Relaxed surfaces of Ag2MgZrO4 (P2/m)

Miller indices refer to the conventional cell with roughly a = 5.5 Å, b = 3.2 Å, c = 6.5 Å, beta = 106.6°. A slab's termination, or an adsorbate's site, needn't be the most stable one. Unless it was free, the lattice is the bulk crystal's, which may come from another functional.

A (11-1) slab (8 Ag, 4 Mg, 16 O and 4 Zr atoms), relaxed in r2SCAN:
32
Lattice="6.3333 0 0 3.1369 6.4979 0 0 0 24.1822" pbc="T T F"
O 3.158 4.428 7.65
O 6.374 4.388 7.591
Ag 3.159 2.421 8.203
Ag 6.378 2.427 8.182
Zr 4.804 5.406 8.21
Mg 7.896 5.506 8.256
O 3.139 0.383 8.605
O 6.376 0.399 8.626
O 4.7 5.24 10.224
O 7.915 5.279 10.274
Zr 6.301 0.157 10.688
Mg 3.15 0.015 10.775
Ag 4.697 3.247 10.821
Ag 7.898 3.272 10.804
O 1.571 1.262 11.339
O 4.707 1.263 11.411
O 3.118 6.029 12.771
O 6.254 6.031 12.844
Mg 1.538 0.779 13.407
Ag 3.128 4.045 13.361
Ag 6.26 4.021 13.378
Zr 4.72 0.637 13.495
O 6.243 2.013 13.909
O 3.125 2.052 13.958
O 1.549 0.411 15.577
O 4.645 0.396 15.556
Mg 6.262 1.787 15.926
Zr 3.021 1.886 15.972
Ag 4.665 4.871 15.979
Ag 7.78 4.866 16
O 4.666 2.864 16.532
O 1.451 2.905 16.591
